Relaxed structures from a DFT study of C on Ge's site at the I3 (T2) stacking fault on (0001) in Ge (P63/mmc)

They can include metastable forms, forms that only their symmetry keeps from distorting, and reference structures, such as a clean host or a free molecule. Many lattices were held, and may come from another functional. Learned potentials proposed many of the starting structures, and made any amorphous part.

A periodic cell with the fault and a point defect at one site (1 C and 191 Ge atoms), relaxed in r2SCAN:
192
Lattice="11.9986 -6.9274 0 0 13.8548 0 0 0 26.3789" pbc="T T T"
Ge 5.992 -3.455 0.033
Ge 9.994 -3.46 0.032
Ge 7.988 0.002 0.033
Ge 6.008 3.467 0.032
Ge 10.01 3.473 0.032
Ge 0.006 6.914 0.033
Ge 3.998 6.914 0.033
Ge 8.014 6.93 0.032
Ge 2.002 10.382 0.032
Ge 0.063 0.034 0.098
Ge 3.941 0.034 0.098
Ge 2.002 3.393 0.098
Ge 9.985 -3.454 2.498
Ge 5.957 -3.418 2.501
Ge 7.938 0.015 2.501
Ge 6.018 3.473 2.498
Ge 10.046 3.51 2.5
Ge 0.02 6.866 2.501
Ge 3.984 6.865 2.501
Ge 8.064 6.943 2.5
Ge 2.003 10.372 2.499
Ge 0.288 0.165 2.607
Ge 3.715 0.165 2.608
Ge 2.002 3.134 2.607
Ge 10.101 -5.753 3.329
Ge 7.983 -2.3 3.332
Ge 3.934 -2.233 3.33
C 2 1.154 3.31
Ge 5.899 1.174 3.329
Ge 9.999 1.154 3.321
Ge 0.034 4.521 3.33
Ge 3.968 4.52 3.33
Ge 8.017 4.628 3.332
Ge 2.001 8.062 3.333
Ge 6.001 8.081 3.321
Ge 0.069 11.622 3.329
Ge 2 1.154 5.441
Ge 9.998 -5.766 5.792
Ge 7.999 -2.308 5.799
Ge 11.993 -2.31 5.792
Ge 6.001 1.161 5.792
Ge 9.999 1.155 5.793
Ge 4.005 4.617 5.792
Ge 8 4.619 5.799
Ge 1.999 8.082 5.799
Ge 5.999 8.082 5.793
Ge 0.005 11.542 5.792
Ge 3.996 11.542 5.792
Ge 0.042 0.024 6.526
Ge 3.96 0.025 6.527
Ge 2.001 3.417 6.527
Ge 6 -3.463 6.622
Ge 9.999 -3.462 6.63
Ge 7.999 0.001 6.622
Ge 6.002 3.466 6.63
Ge 10.001 3.465 6.622
Ge 0.001 6.928 6.622
Ge 4 6.927 6.622
Ge 8.001 6.929 6.622
Ge 2.001 10.391 6.63
Ge 0.03 0.019 9.031
Ge 3.967 0.019 9.032
Ge 1.999 3.429 9.032
Ge 5.994 -3.46 9.095
Ge 9.993 -3.46 9.099
Ge 7.994 0.004 9.094
Ge 11.997 -0.003 9.095
Ge 6.003 3.468 9.099
Ge 10.002 3.467 9.094
Ge 3.999 6.924 9.094
Ge 8.001 6.932 9.094
Ge 1.999 10.387 9.099
Ge 10.014 -5.777 9.898
Ge 3.994 -2.29 9.898
Ge 7.993 -2.306 9.924
Ge 1.998 1.155 9.925
Ge 5.98 1.15 9.898
Ge 9.997 1.156 9.923
Ge 0.011 4.607 9.898
Ge 3.984 4.607 9.898
Ge 8.002 4.622 9.924
Ge 1.998 8.078 9.924
Ge 5.997 8.083 9.923
Ge 0.002 11.564 9.898
Ge 10.006 -5.776 12.36
Ge 4 -2.297 12.36
Ge 7.998 -2.307 12.376
Ge 1.999 1.157 12.379
Ge 5.99 1.151 12.36
Ge 9.998 1.157 12.375
Ge 0.008 4.616 12.36
Ge 3.99 4.616 12.36
Ge 7.999 4.621 12.376
Ge 11.997 4.631 12.36
Ge 1.999 8.083 12.376
Ge 5.999 8.084 12.375
Ge 8.004 -4.62 13.196
Ge 11.996 -4.616 13.201
Ge 1.998 -1.153 13.201
Ge 5.997 -1.152 13.206
Ge 10.003 -1.156 13.196
Ge 3.998 2.311 13.201
Ge 7.992 2.307 13.196
Ge 11.997 2.318 13.196
Ge 1.998 5.774 13.206
Ge 5.992 5.771 13.196
Ge 9.998 5.775 13.206
Ge 3.998 9.245 13.196
Ge 7.999 -4.618 15.679
Ge 11.997 -4.617 15.681
Ge 1.998 -1.154 15.682
Ge 5.998 -1.153 15.686
Ge 9.999 -1.154 15.679
Ge 3.999 2.311 15.682
Ge 7.996 2.309 15.679
Ge 11.997 2.312 15.679
Ge 1.999 5.774 15.686
Ge 5.997 5.773 15.679
Ge 9.997 5.774 15.686
Ge 3.998 9.239 15.679
Ge 9.997 -5.77 16.512
Ge 3.998 -2.309 16.513
Ge 8 -2.309 16.515
Ge 11.997 -2.307 16.513
Ge 1.999 1.156 16.51
Ge 6 1.158 16.513
Ge 9.998 1.156 16.512
Ge 4.001 4.62 16.513
Ge 7.997 4.619 16.515
Ge 1.999 8.085 16.515
Ge 5.999 8.083 16.512
Ge 0 11.546 16.512
Ge 9.995 -5.771 18.967
Ge 7.998 -2.31 18.976
Ge 11.994 -2.309 18.967
Ge 1.998 1.154 18.965
Ge 6 1.157 18.967
Ge 9.998 1.154 18.972
Ge 4.001 4.618 18.967
Ge 7.997 4.617 18.976
Ge 1.998 8.082 18.976
Ge 5.998 8.082 18.972
Ge 0 11.542 18.967
Ge 3.997 11.542 18.967
Ge 5.996 -3.463 19.805
Ge 10 -3.465 19.808
Ge 4.002 -0.002 19.787
Ge 7.997 0.002 19.804
Ge 11.997 -0.003 19.805
Ge 1.999 3.467 19.787
Ge 5.997 3.463 19.809
Ge 10.001 3.464 19.804
Ge 4 6.925 19.804
Ge 8 6.929 19.804
Ge 11.994 6.925 19.787
Ge 1.999 10.394 19.808
Ge 5.994 -3.461 22.285
Ge 10.006 -3.467 22.289
Ge 4.005 -0.003 22.259
Ge 7.995 0.004 22.285
Ge 2.001 3.468 22.259
Ge 5.995 3.46 22.29
Ge 10.007 3.466 22.285
Ge 0 6.92 22.286
Ge 4.002 6.92 22.285
Ge 8.006 6.931 22.285
Ge 11.996 6.925 22.259
Ge 2.001 10.398 22.289
Ge 10.012 -5.778 23.127
Ge 3.997 -2.296 23.128
Ge 8 -2.31 23.107
Ge 5.987 1.149 23.128
Ge 2 1.154 23.057
Ge 9.999 1.154 23.116
Ge 0.011 4.608 23.128
Ge 3.989 4.609 23.128
Ge 7.999 4.617 23.107
Ge 2 8.081 23.107
Ge 6 8.081 23.116
Ge 0.003 11.558 23.128
Ge 2.001 1.153 25.509
Ge 10.029 -5.779 25.612
Ge 3.991 -2.283 25.612
Ge 7.995 -2.307 25.578
Ge 5.971 1.148 25.612
Ge 10 1.153 25.591
Ge 0.02 4.595 25.612
Ge 3.982 4.595 25.612
Ge 8.005 4.62 25.578
Ge 2 8.074 25.578
Ge 6 8.081 25.591
Ge 0.011 11.572 25.612

A periodic cell with the fault and a point defect at one site (1 C and 191 Ge atoms), relaxed in r2SCAN:
192
Lattice="11.9986 -6.9274 0 0 13.8548 0 0 0 26.3789" pbc="T T T"
Ge 6.017 -3.472 0.03
Ge 10.066 -3.539 0.027
C 0.001 0 0.009
Ge 3.899 -0.02 0.027
Ge 7.999 0.001 0.018
Ge 1.932 3.388 0.027
Ge 5.982 3.455 0.03
Ge 10.032 3.562 0.027
Ge 0.001 6.948 0.029
Ge 4 6.928 0.018
Ge 8.101 6.908 0.027
Ge 1.968 10.488 0.027
Ge 0.001 0.001 2.14
Ge 6.001 -3.463 2.496
Ge 10.004 -3.458 2.489
Ge 4.002 -0.005 2.489
Ge 8 0.001 2.489
Ge 1.996 3.469 2.49
Ge 5.999 3.464 2.496
Ge 9.994 3.467 2.489
Ge 0.001 6.929 2.496
Ge 4.001 6.928 2.489
Ge 7.999 6.923 2.489
Ge 2.007 10.393 2.489
Ge 10.039 -5.795 3.225
Ge 1.96 1.132 3.225
Ge 0 11.592 3.225
Ge 4 -2.309 3.327
Ge 8 -2.308 3.319
Ge 5.999 1.155 3.319
Ge 9.999 1.156 3.319
Ge -0.001 4.62 3.327
Ge 3.999 4.619 3.319
Ge 7.998 4.618 3.327
Ge 2 8.083 3.319
Ge 6 8.082 3.319
Ge 10.029 -5.79 5.728
Ge 1.969 1.137 5.728
Ge 0 11.582 5.728
Ge 4.004 -2.311 5.793
Ge 8.003 -2.31 5.789
Ge 5.996 1.153 5.789
Ge 9.998 1.16 5.789
Ge 0 4.624 5.793
Ge 3.995 4.617 5.789
Ge 7.994 4.616 5.793
Ge 2 8.087 5.789
Ge 6.003 8.08 5.789
Ge 6.004 -3.465 6.623
Ge 10.004 -3.48 6.597
Ge 0.001 0.001 6.625
Ge 3.983 0.007 6.597
Ge 8 0.001 6.622
Ge 1.996 3.447 6.597
Ge 5.996 3.463 6.623
Ge 10.013 3.477 6.597
Ge 0.001 6.934 6.623
Ge 4 6.929 6.622
Ge 8.017 6.934 6.597
Ge 1.987 10.405 6.597
Ge 5.999 -3.463 9.097
Ge 9.999 -3.471 9.08
Ge 0 0.001 9.1
Ge 3.992 0.005 9.08
Ge 7.999 0.001 9.096
Ge 1.999 3.456 9.08
Ge 5.999 3.464 9.097
Ge 10.006 3.469 9.08
Ge 0 6.929 9.097
Ge 3.999 6.928 9.096
Ge 8.006 6.932 9.08
Ge 1.992 10.396 9.08
Ge 9.998 -5.773 9.926
Ge 3.994 -2.306 9.913
Ge 8.002 -2.311 9.92
Ge 1.998 1.155 9.926
Ge 5.995 1.152 9.92
Ge 9.997 1.159 9.92
Ge -0.001 4.614 9.913
Ge 3.994 4.617 9.92
Ge 8.002 4.621 9.913
Ge 1.999 8.087 9.92
Ge 6.002 8.08 9.92
Ge -0.001 11.546 9.926
Ge 9.999 -5.772 12.381
Ge 3.999 -2.308 12.372
Ge 8.002 -2.308 12.378
Ge 2 1.156 12.381
Ge 5.998 1.153 12.377
Ge 9.998 1.158 12.377
Ge 0 4.619 12.372
Ge 3.997 4.619 12.378
Ge 8 4.62 12.372
Ge 2.001 8.085 12.377
Ge 6.001 8.081 12.378
Ge 0 11.546 12.381
Ge 7.997 -4.617 13.207
Ge 2.001 -1.155 13.207
Ge 5.998 -1.156 13.21
Ge 10 -1.153 13.209
Ge -0.001 2.311 13.207
Ge 4 2.311 13.207
Ge 7.997 2.311 13.21
Ge 1.997 5.774 13.21
Ge 5.999 5.771 13.21
Ge 9.997 5.773 13.207
Ge -0.001 9.235 13.207
Ge 4.001 9.238 13.209
Ge 7.995 -4.616 15.686
Ge 2.001 -1.155 15.686
Ge 5.999 -1.156 15.694
Ge 10 -1.153 15.694
Ge -0.001 2.312 15.686
Ge 4.002 2.312 15.686
Ge 7.996 2.31 15.694
Ge 1.997 5.775 15.694
Ge 5.998 5.771 15.694
Ge 9.996 5.772 15.686
Ge -0.001 9.233 15.686
Ge 4.001 9.238 15.694
Ge 9.995 -5.77 16.507
Ge 3.998 -2.307 16.528
Ge 8.003 -2.309 16.525
Ge 2.003 1.157 16.507
Ge 5.997 1.153 16.525
Ge 9.998 1.159 16.525
Ge 0 4.618 16.528
Ge 3.996 4.618 16.525
Ge 8 4.62 16.528
Ge 2.001 8.086 16.525
Ge 6.002 8.08 16.525
Ge 0 11.542 16.507
Ge 9.993 -5.77 18.958
Ge 3.993 -2.306 18.988
Ge 8.004 -2.312 18.984
Ge 11.997 -2.315 18.988
Ge 2.003 1.157 18.958
Ge 5.992 1.151 18.984
Ge 9.997 1.161 18.984
Ge 3.992 4.615 18.984
Ge 8.003 4.622 18.988
Ge 11.997 4.613 18.958
Ge 1.999 8.089 18.984
Ge 6.004 8.078 18.984
Ge 5.999 -3.463 19.803
Ge 10.001 -3.477 19.822
Ge -0.001 0 19.751
Ge 3.986 0.005 19.823
Ge 7.998 0.001 19.81
Ge 1.996 3.451 19.823
Ge 5.999 3.464 19.803
Ge 10.008 3.473 19.823
Ge 0 6.928 19.803
Ge 3.999 6.928 19.81
Ge 8.012 6.932 19.823
Ge 1.989 10.401 19.822
Ge 0.001 0.001 22.206
Ge 6.006 -3.466 22.276
Ge 10.01 -3.491 22.309
Ge 3.971 0.006 22.309
Ge 7.999 0.001 22.288
Ge 1.99 3.436 22.309
Ge 5.994 3.462 22.276
Ge 10.019 3.487 22.309
Ge 0.001 6.935 22.276
Ge 4 6.928 22.288
Ge 8.029 6.933 22.309
Ge 1.982 10.415 22.309
Ge 4.006 -2.313 23.108
Ge 8.008 -2.318 23.109
Ge 5.986 1.152 23.109
Ge 10.002 1.168 23.109
Ge 0 4.626 23.108
Ge 3.99 4.609 23.109
Ge 7.992 4.615 23.108
Ge 1.996 8.095 23.109
Ge 6.012 8.079 23.109
Ge 10.059 -5.808 23.174
Ge 1.939 1.12 23.175
Ge 0 11.615 23.175
Ge 8.043 -2.355 25.577
Ge 4.016 -2.319 25.575
Ge 5.935 1.139 25.577
Ge 10.016 1.217 25.577
Ge -0.001 4.638 25.575
Ge 3.954 4.572 25.577
Ge 7.981 4.609 25.575
Ge 1.982 8.143 25.577
Ge 6.062 8.067 25.577
Ge 10.285 -5.937 25.685
Ge 1.713 0.99 25.685
Ge 0 11.875 25.685
